Relaxed structures from a DFT study of the bcc Mo(110) / about 20 Å of melt-quenched TaN / bcc Mo(110) junction

They can include metastable forms and reference structures, such as a clean host or a free molecule. Learned potentials proposed many of the starting structures, and made any amorphous part.

The stack (Mo120N70Ta70), relaxed in r2SCAN under constraints:
260
Lattice="8.9117 0 0 -4.4559 9.4523 0 0 0 53" pbc="T T F"
Mo 2.228 0 6.5
Mo 6.684 0 6.5
Mo 0 1.575 6.5
Mo 4.456 1.575 6.5
Mo 2.228 3.151 6.5
Mo 6.684 3.151 6.5
Mo 0 4.726 6.5
Mo 4.456 4.726 6.5
Mo -2.228 6.302 6.5
Mo 2.228 6.302 6.5
Mo 0 7.877 6.5
Mo 4.456 7.877 6.5
Mo 0 0 8.728
Mo 4.456 0 8.728
Mo 2.228 1.575 8.728
Mo 6.684 1.575 8.728
Mo 0 3.151 8.728
Mo 4.456 3.151 8.728
Mo -2.228 4.726 8.728
Mo 2.228 4.726 8.728
Mo 0 6.302 8.728
Mo 4.456 6.302 8.728
Mo -2.228 7.877 8.728
Mo 2.228 7.877 8.728
Mo 2.222 0.003 10.96
Mo 6.689 0.005 10.964
Mo -0.001 1.58 10.962
Mo 4.453 1.568 10.956
Mo 6.683 3.147 10.964
Mo 2.227 3.152 10.962
Mo 0.009 4.721 10.958
Mo 4.45 4.719 10.953
Mo -2.217 6.305 10.958
Mo 2.222 6.306 10.96
Mo 0 7.876 10.958
Mo 4.46 7.879 10.95
Mo -2.213 4.703 13.135
Mo 4.458 6.31 13.145
Mo 4.455 0.02 13.181
Mo 8.901 0.019 13.2
Mo 2.224 1.578 13.209
Mo 6.661 1.57 13.199
Mo 4.448 3.143 13.19
Mo -0.002 3.159 13.215
Mo 2.225 4.724 13.192
Mo 0.01 6.301 13.204
Mo -2.222 7.886 13.181
Mo 2.211 7.893 13.187
Mo 4.581 4.686 15.327
Mo 4.391 7.814 15.324
Mo -0.036 1.587 15.386
Mo 4.401 1.578 15.444
Mo 6.697 3.105 15.439
Mo -2.304 6.302 15.372
Mo 0.072 7.885 15.432
Mo 6.672 0.004 15.52
Mo 2.156 3.244 15.479
Mo -0.132 4.839 15.482
Mo 2.332 6.271 15.453
Mo -2.222 9.432 15.458
N 3.16 4.814 16.805
N 0.696 6.419 16.777
N -3.042 7.634 16.918
Ta 4.572 9.155 17.577
Ta 4.284 0.192 17.74
Ta 1.863 1.731 17.676
Ta 4.203 3.191 17.799
Ta -2.037 4.42 17.803
Ta -1.221 6.988 17.768
Ta 1.375 4.788 17.936
Ta 4.49 6.189 17.87
Ta 2.081 7.795 17.893
Ta 6.901 1.703 18.002
N -0.064 1.451 18.774
N 2.356 0.057 18.902
N 5.068 1.624 18.927
N -0.468 5.225 19.048
N 2.239 3.179 19.089
N 0.361 7.93 19.086
N 2.57 6.06 19.161
N 4.092 8.039 19.223
N 6.966 3.185 19.727
Ta 0.132 3.176 20.055
Ta 0.64 0.194 20.376
Ta 3.224 4.375 20.421
Ta -1.048 8.709 20.358
Ta 0.762 6.231 20.466
Ta -2.167 5.1 20.646
Ta 5.284 2.38 20.824
Ta 3.419 7.274 20.988
N 4.767 5.772 21.066
N 4.623 0.462 21.264
N -1.227 6.915 21.279
N 3.351 9.382 21.387
N 0.378 1.971 21.532
N -0.274 4.692 21.653
N 3.393 2.874 21.84
N 6.086 3.846 22.179
N 1.514 7.342 22.165
Ta 1.769 9.449 22.444
Ta -2.559 7.947 22.601
Ta 3.288 1.042 22.825
Ta 0.297 0.578 23.112
Ta 4.964 5.528 23.122
Ta -0.121 3.369 23.23
Ta -0.254 6.326 23.19
N 4.35 7.645 23.309
N -0.762 8.419 23.492
N 7.491 1.469 23.743
N 1.571 2.044 23.749
Ta 5.934 2.652 23.739
N 1.294 4.953 23.666
Ta 2.848 3.793 23.751
N -2.262 6.321 24.127
Ta 2.483 6.834 24.109
N 1.855 8.885 24.42
N 4.183 1.417 24.684
N 4.836 4.125 24.754
Ta -3.614 7.676 25.338
Ta -0.001 8.795 25.31
Ta -2.015 4.626 25.434
N 0.461 6.755 25.399
N 0.273 0.287 25.707
Ta 2.143 1.318 25.681
Ta 7.245 0.588 25.782
N 2.573 3.385 25.76
Ta 0.871 4.765 25.786
N 3.314 7.41 26.014
N 6.604 2.495 26.057
Ta 3.807 5.282 26.244
Ta 4.561 2.627 26.37
N -1.943 8.701 26.435
N 5.713 6.107 26.72
Ta -1.178 6.748 26.987
N -0.756 4.428 27.136
Ta 1.66 7.304 27.201
N 1.305 9.404 27.228
N 2.088 5.171 27.5
N 1.974 1.539 27.754
Ta -3.629 9.168 27.862
Ta 3.772 0.403 28.159
N 8.143 1.096 28.236
Ta 7.071 2.779 28.165
N 4.781 2.423 28.341
Ta 3.188 3.949 28.832
Ta 0.486 5.05 28.782
Ta 5.25 6.024 28.808
N -1.404 6.232 28.925
N 4.216 7.915 29.065
N 1.469 7.294 29.207
N -2.054 8.814 29.273
Ta 2.302 9.389 29.343
Ta 1.008 1.969 29.502
N -0.467 3.357 29.823
N 4.811 0.224 30.041
Ta -0.417 7.703 30.06
N 2.891 2.33 30.274
N 4.389 4.752 30.296
N 1.847 4.855 30.338
Ta 3.026 6.623 30.328
Ta 5.231 2.254 30.378
Ta -1.65 4.989 30.528
Ta -3.211 8.23 30.809
N 0.542 0.908 31.2
N 6.815 1.034 31.263
N 6.269 3.62 31.712
Ta 3.004 3.808 31.791
N 4.097 7.512 31.939
Ta 0.684 5.353 31.992
N 0.531 7.489 31.985
Ta -0.799 2.675 32.092
Ta 5.116 5.657 32.077
Ta 5.183 0.053 32.419
Ta 2.182 0.987 32.514
N 4.029 2.07 32.605
Ta 3.601 9.408 32.574
N 1.209 3.195 32.834
Ta -1.412 7.249 32.835
Ta 2.654 6.777 33.229
Ta 5.471 3.333 33.58
N -0.928 9.246 33.655
N 6.171 5.532 33.844
N 2.025 8.74 34.031
N -3.701 9.413 33.96
N -1.362 3.1 34.124
N 0.905 5.667 34.09
Ta 0.401 2.001 34.618
Ta 3.773 1.621 34.79
Ta 2.195 4.212 34.863
Ta 6.62 1.314 34.998
Ta -1.01 5.043 35.045
Ta 4.509 5.744 35.084
N -0.981 7.114 35.243
Ta -2.215 8.709 35.194
Ta 3.795 8.59 35.314
Ta 1.104 7.228 35.422
N 0.471 3.836 36.123
N 5.022 0.807 36.246
N 2.794 2.564 36.276
N 5.192 7.302 36.263
Mo 3.647 4.015 37.432
Mo 3.385 0.87 37.524
Mo 5.81 2.459 37.494
Mo 1.314 5.501 37.484
Mo -0.854 7.139 37.497
Mo 8.049 0.892 37.551
Mo 1.182 2.458 37.551
Mo -1.03 3.99 37.607
Mo 5.779 5.63 37.583
Mo 3.457 7.132 37.628
Mo 1.31 8.855 37.573
Mo -3.185 8.737 37.708
Mo 5.722 0.85 39.773
Mo -0.97 2.421 39.815
Mo 3.504 2.429 39.774
Mo 1.299 3.991 39.772
Mo 5.714 4.004 39.807
Mo -0.925 5.57 39.784
Mo 3.505 5.573 39.788
Mo -3.164 7.138 39.827
Mo 1.267 7.134 39.806
Mo -0.941 8.713 39.803
Mo 3.492 8.724 39.806
Mo 1.276 0.86 39.86
Mo 3.512 0.856 42.027
Mo 7.934 0.855 42.036
Mo 1.273 2.435 42.02
Mo 5.718 2.433 42.027
Mo -0.951 4.007 42.021
Mo 3.49 4.007 42.025
Mo 1.267 5.582 42.025
Mo 5.733 5.578 42.029
Mo -0.96 7.16 42.03
Mo 3.506 7.153 42.025
Mo -3.187 8.736 42.038
Mo 1.273 8.729 42.026
Mo 1.269 0.852 44.257
Mo 5.725 0.852 44.257
Mo -0.959 2.428 44.257
Mo 3.497 2.428 44.257
Mo 1.269 4.003 44.257
Mo 5.725 4.003 44.257
Mo -0.959 5.578 44.257
Mo 3.497 5.578 44.257
Mo -3.187 7.154 44.257
Mo 1.269 7.154 44.257
Mo -0.959 8.729 44.257
Mo 3.497 8.729 44.257
Mo 3.497 0.852 46.485
Mo 7.953 0.852 46.485
Mo 1.269 2.428 46.485
Mo 5.725 2.428 46.485
Mo -0.959 4.003 46.485
Mo 3.497 4.003 46.485
Mo 1.269 5.578 46.485
Mo 5.725 5.578 46.485
Mo -0.959 7.154 46.485
Mo 3.497 7.154 46.485
Mo -3.187 8.729 46.485
Mo 1.269 8.729 46.485

The stack (Mo120N70Ta70), relaxed in r2SCAN under constraints:
260
Lattice="8.9117 0 0 -4.4559 9.4523 0 0 0 53" pbc="T T F"
Mo 2.228 0 6.5
Mo 6.684 0 6.5
Mo 0 1.575 6.5
Mo 4.456 1.575 6.5
Mo 2.228 3.151 6.5
Mo 6.684 3.151 6.5
Mo 0 4.726 6.5
Mo 4.456 4.726 6.5
Mo -2.228 6.302 6.5
Mo 2.228 6.302 6.5
Mo 0 7.877 6.5
Mo 4.456 7.877 6.5
Mo 0 0 8.728
Mo 4.456 0 8.728
Mo 2.228 1.575 8.728
Mo 6.684 1.575 8.728
Mo 0 3.151 8.728
Mo 4.456 3.151 8.728
Mo -2.228 4.726 8.728
Mo 2.228 4.726 8.728
Mo 0 6.302 8.728
Mo 4.456 6.302 8.728
Mo -2.228 7.877 8.728
Mo 2.228 7.877 8.728
Mo -0.012 4.709 10.948
Mo -0.003 7.875 10.936
Mo 4.445 7.877 10.948
Mo 6.7 0 10.966
Mo -0.016 1.568 10.972
Mo 4.465 1.578 10.962
Mo 2.234 3.147 10.958
Mo 6.686 3.147 10.972
Mo 4.459 4.727 10.96
Mo -2.223 6.289 10.958
Mo 2.229 6.299 10.952
Mo -2.237 9.446 10.959
Mo 4.476 0.026 13.141
Mo -2.277 7.88 13.121
Mo 2.222 1.558 13.167
Mo 0 3.152 13.2
Mo 4.496 3.177 13.193
Mo 2.214 4.746 13.151
Mo 6.68 4.719 13.249
Mo -0.015 6.284 13.181
Mo 4.46 6.286 13.203
Mo 2.224 7.886 13.154
Mo 8.905 0.003 13.257
Mo 6.705 1.586 13.275
Mo -0.045 7.905 15.137
Mo 2.289 3.266 15.222
Mo 4.384 1.51 15.409
Mo 4.414 7.759 15.366
Mo 0.111 1.642 15.539
Mo 6.748 2.983 15.511
Mo -0.018 4.659 15.487
Mo -2.224 6.281 15.46
Mo 2.212 6.317 15.45
Mo -2.18 9.412 15.459
Mo 4.416 4.593 15.57
Mo 2.332 9.437 15.691
N 1.291 7.923 16.621
N -2.898 7.925 16.68
N 5.167 3.121 16.764
N 0.894 3.239 16.769
N 7.527 1.432 17.124
N -1.654 5.326 17.217
N 3.676 0.391 17.272
Ta 2.316 1.932 17.623
Ta -0.052 6.595 17.601
Ta -4.182 9.294 17.731
Ta 5.447 1.377 17.895
Ta 1.782 4.686 17.986
Ta 2.62 7.451 18.05
Ta 5.456 6.472 18.074
Ta 4.409 3.819 18.664
N 3.566 5.775 18.764
Ta -1.095 8.698 18.966
N 1.017 1.406 19.085
Ta -1.606 4.734 19.142
N 0.745 7.605 19.237
N 3.303 9.161 19.211
N 6.2 2.989 19.296
N -3.079 8.126 19.424
Ta 7.834 1.828 19.467
N 4.755 0.594 19.722
Ta 1.757 2.847 20.506
Ta 1.847 8.847 20.501
Ta 0.425 6.143 20.649
N 3.817 3.303 20.744
Ta 0.615 0.065 20.832
Ta 3.226 5.414 20.856
Ta -2.933 6.768 21.061
N -0.113 2.053 21.302
N -1.448 5.202 21.259
Ta 4.201 1.294 21.455
Ta 5.74 3.768 21.539
N 2.274 0.978 21.656
N 1.463 4.517 21.782
N 2.018 7.154 21.768
Ta 7.132 1.25 22.313
Ta -0.428 3.721 22.474
Ta 3.742 7.921 22.817
N 5.263 2.227 22.945
N -3.301 7.051 23.226
Ta -2.182 8.961 23.166
Ta -1.3 6.264 23.319
Ta 0.707 8.363 23.27
N 6.569 4.351 23.45
Ta 1.694 5.781 23.453
Ta 4.598 5.169 23.664
N 2.399 9.419 24.031
N 0.061 4.727 24.203
N 1.302 2.202 24.335
N 4.013 0.313 24.491
Ta -0.182 0.89 24.668
N 2.919 4.611 24.68
Ta 5.625 1.62 24.807
N -2.783 9.066 25.182
N 1.084 7.322 25.32
Ta -1.787 4.328 25.413
Ta 5.192 7.168 25.433
N -1.676 6.482 25.457
Ta 2.661 1.425 25.607
N 7.436 2.298 25.6
Ta 1.255 3.797 25.656
Ta -0.672 8.18 25.874
Ta 2.689 8.455 26.043
N 4.336 2.54 26.124
N 3.47 6.576 26.527
Ta 4.133 4.542 26.621
N -0.141 4.829 26.845
N 5.913 0.396 26.997
N 0.878 2.104 27.102
N 6.145 4.294 27.121
Ta 1.461 6.263 27.239
Ta -3.384 9.239 27.246
N 3.112 0.368 27.371
Ta 7.675 1.527 27.57
N 2.282 4.335 27.559
Ta -1.828 6.215 27.565
Ta 4.613 1.684 27.965
N -0.03 7.515 28.123
N 3.703 9.032 28.288
Ta 0.517 3.69 28.438
Ta 4.31 6.938 28.4
N -2.769 7.682 28.759
Ta 1.706 8.719 28.891
Ta 5.769 4.083 29.075
N 2.356 6.691 29.17
N -1.221 5.139 29.336
Ta -1.317 8.981 29.274
N -0.579 2.213 29.532
Ta 3.157 4.57 29.628
N 4.781 0.537 30.006
Ta 0.446 6.387 30.01
Ta -0.031 0.316 30.25
N 1.162 4.422 30.328
N 1.936 0.692 30.508
Ta 6.363 1.723 30.506
Ta -2.623 6.361 30.571
Ta 3.48 1.958 30.927
Ta -0.789 3.845 31.018
N -0.989 7.74 31.042
N 4.918 7.727 31.102
N 2.62 9.212 31.265
N 3.531 5.336 31.642
Ta 5.048 4.005 32.022
N 1.324 6.828 31.961
Ta 0.599 8.942 32.005
N -2.131 5.103 32.204
Ta 3.346 7.281 32.293
Ta -2.487 8.892 32.297
N 0.331 2.805 32.42
Ta 1.719 4.396 32.401
Ta -0.629 6.44 32.737
Ta 8.238 0.916 32.877
N 3.249 2.949 32.876
Ta -1.284 3.637 33.664
N 1.182 0.686 33.856
N -2.151 7.513 33.864
N 5.029 0.395 33.985
N 3.157 8.643 33.969
Ta 3.157 1.387 34.108
N 5.603 3.778 34.11
N 4.333 6.441 34.15
N 2.056 5.246 34.214
Ta -2.645 5.815 34.861
Ta -0.401 8.198 34.9
Ta -3.82 8.353 34.928
Ta 3.724 4.29 34.985
Ta 5.963 1.842 35.075
Ta 2.511 7.027 35.149
Ta 0.331 5.009 35.315
Ta 0.441 1.919 35.434
N 4.041 2.348 35.746
N -1.093 3.257 35.925
N 1.722 3.484 36.12
N -1.089 6.402 36.177
N 1.193 8.236 36.274
N 5.303 4.91 36.39
Mo 2.641 1.775 37.315
Mo -1.975 7.996 37.422
Mo 0.383 0.231 37.529
Mo 7.058 1.835 37.539
Mo 4.797 3.33 37.546
Mo -1.828 4.905 37.548
Mo 4.726 6.516 37.499
Mo 4.845 0.183 37.554
Mo 2.504 4.945 37.552
Mo 0.467 6.63 37.576
Mo 0.33 3.432 37.729
Mo 2.711 8.169 37.675
Mo 2.6 0.242 39.734
Mo -1.849 6.555 39.744
Mo 7.074 0.26 39.825
Mo 0.411 1.811 39.796
Mo 4.822 1.817 39.803
Mo 2.625 3.385 39.762
Mo 7.028 3.393 39.821
Mo 0.379 4.994 39.821
Mo 4.833 4.986 39.794
Mo 2.613 6.564 39.801
Mo 4.871 8.134 39.809
Mo 0.361 8.155 39.776
Mo 0.396 0.245 42.022
Mo 4.837 0.259 42.018
Mo 2.613 1.821 42.013
Mo 7.081 1.827 42.02
Mo 0.392 3.396 42.017
Mo 4.833 3.398 42.026
Mo -1.845 4.981 42.025
Mo 2.62 4.973 42.024
Mo 0.38 6.559 42.026
Mo 4.847 6.553 42.007
Mo -1.83 8.133 42.02
Mo 2.61 8.131 42.021
Mo 2.615 0.253 44.248
Mo 7.071 0.253 44.248
Mo 0.387 1.829 44.248
Mo 4.843 1.829 44.248
Mo 2.615 3.404 44.248
Mo 7.071 3.404 44.248
Mo 0.387 4.98 44.248
Mo 4.843 4.98 44.248
Mo -1.84 6.555 44.248
Mo 2.615 6.555 44.248
Mo 0.387 8.13 44.248
Mo 4.843 8.13 44.248
Mo 0.387 0.253 46.476
Mo 4.843 0.253 46.476
Mo 2.615 1.829 46.476
Mo 7.071 1.829 46.476
Mo 0.387 3.404 46.476
Mo 4.843 3.404 46.476
Mo -1.84 4.98 46.476
Mo 2.615 4.98 46.476
Mo 0.387 6.555 46.476
Mo 4.843 6.555 46.476
Mo -1.84 8.13 46.476
Mo 2.615 8.13 46.476

The stack (Mo120N70Ta70), relaxed in r2SCAN under constraints:
260
Lattice="8.9117 0 0 -4.4559 9.4523 0 0 0 53" pbc="T T F"
Mo 2.228 0 6.5
Mo 6.684 0 6.5
Mo 0 1.575 6.5
Mo 4.456 1.575 6.5
Mo 2.228 3.151 6.5
Mo 6.684 3.151 6.5
Mo 0 4.726 6.5
Mo 4.456 4.726 6.5
Mo -2.228 6.302 6.5
Mo 2.228 6.302 6.5
Mo 0 7.877 6.5
Mo 4.456 7.877 6.5
Mo 0 0 8.728
Mo 4.456 0 8.728
Mo 2.228 1.575 8.728
Mo 6.684 1.575 8.728
Mo 0 3.151 8.728
Mo 4.456 3.151 8.728
Mo -2.228 4.726 8.728
Mo 2.228 4.726 8.728
Mo 0 6.302 8.728
Mo 4.456 6.302 8.728
Mo -2.228 7.877 8.728
Mo 2.228 7.877 8.728
Mo 4.459 1.582 10.944
Mo 0 7.864 10.942
Mo 2.222 0 10.965
Mo -0.018 1.573 10.953
Mo 2.212 3.152 10.956
Mo 6.688 3.155 10.961
Mo 0.006 4.717 10.964
Mo 4.45 4.736 10.962
Mo -2.225 6.295 10.961
Mo 2.233 6.296 10.96
Mo 4.473 7.874 10.952
Mo 2.234 9.449 10.956
Mo 4.462 0.011 13.132
Mo 4.425 3.187 13.132
Mo 2.279 7.867 13.138
Mo 2.159 1.558 13.157
Mo 6.695 1.596 13.201
Mo -0.02 3.141 13.228
Mo -2.212 4.747 13.22
Mo 2.21 4.729 13.223
Mo 0.037 6.281 13.187
Mo 4.459 6.28 13.205
Mo -2.208 7.852 13.194
Mo 4.455 9.442 13.197
Mo 4.301 1.643 15.192
Mo 0.182 7.88 15.217
Mo 4.426 7.89 15.343
Mo 2.24 3.096 15.448
Mo 6.533 3.18 15.427
Mo 6.638 0.093 15.461
Mo 4.448 4.74 15.469
Mo -2.188 6.274 15.459
Mo -2.147 9.363 15.459
Mo 0.052 1.514 15.618
Mo 0.009 4.615 15.563
Mo 2.258 6.328 15.572
N 5.652 1.615 16.637
N -0.79 3.131 16.745
N -1.113 7.938 16.717
N -3.724 9.134 16.838
Ta 4.276 0.343 17.644
N 2.232 6.415 17.747
Ta 2.29 4.411 17.825
Ta 3.272 8.132 17.779
Ta 7.186 1.696 17.904
Ta 0.257 6.932 18.027
Ta 1.463 1.176 18.076
Ta 5.359 5.099 18.142
Ta -2.59 7.774 18.103
Ta -0.627 4.183 18.557
N 6.292 3.473 18.75
N -1.604 6.04 18.743
N 1.196 3.131 19
N 8.276 0.378 19.103
N 4.61 7.015 19.081
N 3.829 4.342 19.37
N 4.688 1.046 19.634
N 0.432 7.631 20.018
Ta 1.848 9.13 20.018
Ta 3.191 2.501 20.059
N 1.683 0.94 20.298
Ta -0.114 2.052 20.388
Ta -1.106 9.01 20.365
Ta 3.382 6.069 20.52
Ta -3.966 8.633 20.464
N -0.867 4.021 20.705
Ta 5.848 3.914 20.82
Ta -0.773 6.125 20.753
N 6.905 1.422 21.127
N 1.438 5.734 21.276
N 3.163 8.047 21.582
N 2.28 3.286 21.709
Ta 5.082 1.239 21.978
N 4.491 5.409 21.983
Ta 1.152 7.508 22.246
N 0.166 2.128 22.447
Ta 0.533 4.196 22.422
Ta 2.069 1.29 22.477
Ta 7.948 0.478 22.748
N 5.783 3.274 22.783
N -0.541 6.224 22.883
Ta -1.742 8.009 22.928
N -3.597 8.908 22.974
Ta 3.712 3.597 23.134
Ta 4.202 7.144 23.349
Ta 6.318 5.165 23.593
N 6.018 0.5 23.743
N -0.897 3.992 24.036
N 1.731 4.57 24.096
N 1.941 7.213 24.189
Ta 6.657 2.404 24.452
N 4.437 5.018 24.564
Ta 4.084 0.684 24.687
Ta 0.032 5.705 24.833
N -0.485 1.193 24.916
N -1.354 8.317 24.909
Ta -3.208 9.385 25.147
Ta 1.433 2.888 25.211
N 4.317 7.654 25.414
Ta 2.548 8.885 25.41
Ta 2.824 5.955 25.558
N -1.82 5.94 25.687
N 2.66 1.366 26.048
Ta 4.276 3.183 25.99
N 6.393 2.89 26.428
N 2.449 4.129 26.537
N 0.69 8.956 26.498
N 0.714 6.231 26.711
Ta -0.976 7.717 26.789
Ta -0.631 1.882 26.909
Ta 6.501 4.807 27.124
Ta 4.832 7.941 27.438
Ta 5.776 1.18 27.537
N 3.098 9.095 27.589
N 4.154 2.458 27.925
Ta 0.66 4.288 27.861
Ta 2.181 1.579 28.033
Ta 3.601 4.82 28.135
N 5.285 6.074 28.139
Ta 1.712 7.471 28.061
N -1.176 5.078 28.631
N -0.209 7.913 28.899
N 2.052 3.346 29.264
Ta 8.174 0.512 29.492
N 6.178 1.436 29.537
N 3.108 6.243 29.531
Ta -2.097 8.656 29.508
Ta 7.305 3.309 29.788
N 4.865 8.209 29.841
N 3.233 0.981 29.962
Ta 4.473 2.683 30.01
Ta 5.333 5.839 30.234
Ta -0.555 6.215 30.193
Ta 1.8 4.984 30.515
Ta 0.709 9.26 30.592
N -0.408 2.015 30.985
Ta 3.099 7.63 30.97
Ta 1.674 1.942 31.101
N 4.262 4.31 31.22
N -1.989 4.901 31.29
N -0.796 8.016 31.483
N 5.176 1.518 31.922
N 4.612 6.797 32.048
N 1.659 3.815 32.126
Ta -0.427 3.92 32.336
N 1.752 0.389 32.408
Ta 7.237 1.094 32.434
N 1.902 8.563 32.445
Ta -2.677 7.852 32.545
Ta 5.645 3.52 32.636
Ta 3.463 5.216 32.929
Ta 0.448 7.149 32.879
Ta 3.553 1.267 33.193
N 3.65 3.221 33.594
N -0.095 2.249 33.66
N -1.423 6.852 33.727
N 0.272 5.069 34.003
N 5.329 5.014 34.139
Ta 1.677 3.36 34.237
N 2.93 6.546 34.337
N -3.604 8.129 34.366
Ta 0.893 0.69 34.61
Ta 2.895 8.54 34.668
Ta -1.654 5.108 35.002
Ta 7.244 2.204 35.05
N 0.83 7.964 35.102
Ta 5.021 0.541 35.429
Ta -1.492 8.092 35.407
Ta 4.448 3.415 35.472
Ta 1.297 5.99 35.503
Ta 4.729 6.482 35.485
N 2.311 4.021 36.027
N 1.835 0.104 36.443
N -0.32 1.667 36.408
N 6.328 3.558 36.373
N 3.848 8.074 36.513
Mo 7.524 0.215 37.531
Mo 0.922 8.044 37.625
Mo 5.419 1.882 37.746
Mo -1.049 3.266 37.733
Mo 5.524 4.942 37.727
Mo -1.21 6.463 37.66
Mo 1.168 1.672 37.756
Mo 1.06 4.828 37.803
Mo -3.388 8.088 37.768
Mo 3.357 0.21 37.851
Mo 3.249 3.416 37.905
Mo 3.217 6.618 37.888
Mo 1.032 0.224 39.955
Mo 5.561 0.206 39.964
Mo 3.311 1.78 40.043
Mo 7.763 1.791 39.959
Mo 1.061 3.356 40.034
Mo 5.551 3.366 40.005
Mo -1.164 4.946 39.975
Mo 3.306 4.925 40.035
Mo 1.021 6.518 39.962
Mo 5.524 6.524 40.013
Mo -1.157 8.083 39.968
Mo 3.283 8.094 39.977
Mo 3.296 0.199 42.207
Mo 7.761 0.207 42.222
Mo 1.071 1.78 42.225
Mo 5.542 1.781 42.22
Mo -1.152 3.364 42.222
Mo 3.316 3.361 42.234
Mo 1.079 4.936 42.223
Mo 5.541 4.933 42.225
Mo -1.143 6.506 42.224
Mo 3.289 6.516 42.23
Mo -3.378 8.077 42.223
Mo 1.072 8.086 42.211
Mo 1.078 0.209 44.451
Mo 5.534 0.209 44.451
Mo 3.306 1.785 44.451
Mo 7.762 1.785 44.451
Mo 1.078 3.36 44.451
Mo 5.534 3.36 44.451
Mo -1.15 4.936 44.451
Mo 3.306 4.936 44.451
Mo 1.078 6.511 44.451
Mo 5.534 6.511 44.451
Mo -1.15 8.086 44.451
Mo 3.306 8.086 44.451
Mo 3.306 0.209 46.678
Mo 7.762 0.209 46.678
Mo 1.078 1.785 46.678
Mo 5.534 1.785 46.678
Mo -1.15 3.36 46.678
Mo 3.306 3.36 46.678
Mo 1.078 4.936 46.678
Mo 5.534 4.936 46.678
Mo -1.15 6.511 46.678
Mo 3.306 6.511 46.678
Mo -3.378 8.086 46.678
Mo 1.078 8.086 46.678

One of the parted halves (Mo60N9Ta9), relaxed in r2SCAN with the first 24 atoms held:
78
Lattice="8.9117 0 0 -4.4559 9.4523 0 0 0 53" pbc="T T F"
Mo 2.228 0 6.5
Mo 6.684 0 6.5
Mo 0 1.575 6.5
Mo 4.456 1.575 6.5
Mo 2.228 3.151 6.5
Mo 6.684 3.151 6.5
Mo 0 4.726 6.5
Mo 4.456 4.726 6.5
Mo -2.228 6.302 6.5
Mo 2.228 6.302 6.5
Mo 0 7.877 6.5
Mo 4.456 7.877 6.5
Mo 0 0 8.728
Mo 4.456 0 8.728
Mo 2.228 1.575 8.728
Mo 6.684 1.575 8.728
Mo 0 3.151 8.728
Mo 4.456 3.151 8.728
Mo -2.228 4.726 8.728
Mo 2.228 4.726 8.728
Mo 0 6.302 8.728
Mo 4.456 6.302 8.728
Mo -2.228 7.877 8.728
Mo 2.228 7.877 8.728
Mo 0.004 7.866 10.939
Mo 2.223 0.001 10.952
Mo 6.691 0.001 10.95
Mo -0.021 1.575 10.961
Mo 4.46 1.588 10.955
Mo 2.213 3.156 10.957
Mo 6.686 3.158 10.967
Mo 0.005 4.716 10.964
Mo 4.457 4.731 10.968
Mo -2.227 6.292 10.956
Mo 2.239 6.296 10.962
Mo 4.47 7.873 10.954
Mo 4.454 0.026 13.12
Mo 2.161 1.57 13.162
Mo 6.686 1.59 13.217
Mo -0.02 3.142 13.23
Mo 4.432 3.185 13.154
Mo -2.205 4.729 13.229
Mo 2.22 4.733 13.219
Mo 0.02 6.264 13.165
Mo 4.474 6.289 13.208
Mo -2.223 7.856 13.178
Mo 2.287 7.869 13.151
Mo -4.454 9.448 13.191
Mo 0.17 7.885 15.171
Mo 4.282 1.623 15.273
Mo 6.637 0.068 15.423
Mo 2.25 3.12 15.428
Mo 4.39 7.971 15.445
Mo -2.173 9.373 15.389
Mo 6.526 3.155 15.473
Mo 4.494 4.749 15.491
Mo -2.231 6.319 15.463
Mo 2.3 6.33 15.479
Mo 0.038 4.605 15.584
Mo 0.023 1.467 15.661
N -1.237 7.913 16.59
N 5.65 1.549 16.723
N -0.784 3.048 16.798
N -3.694 9.325 16.957
Ta 4.378 0.069 17.505
Ta 0.104 6.614 17.602
Ta 2.448 4.523 17.733
Ta 1.791 1.55 17.776
N 2.09 6.466 17.805
Ta 3.252 8.01 17.853
Ta 7.014 1.767 18.018
Ta -2.659 7.862 18.003
Ta 5.595 5.067 18.213
Ta -0.429 4.059 18.513
N -1.563 5.979 18.578
N 4.672 6.918 18.772
N 1.379 3.233 18.856
N 6.466 3.411 18.984
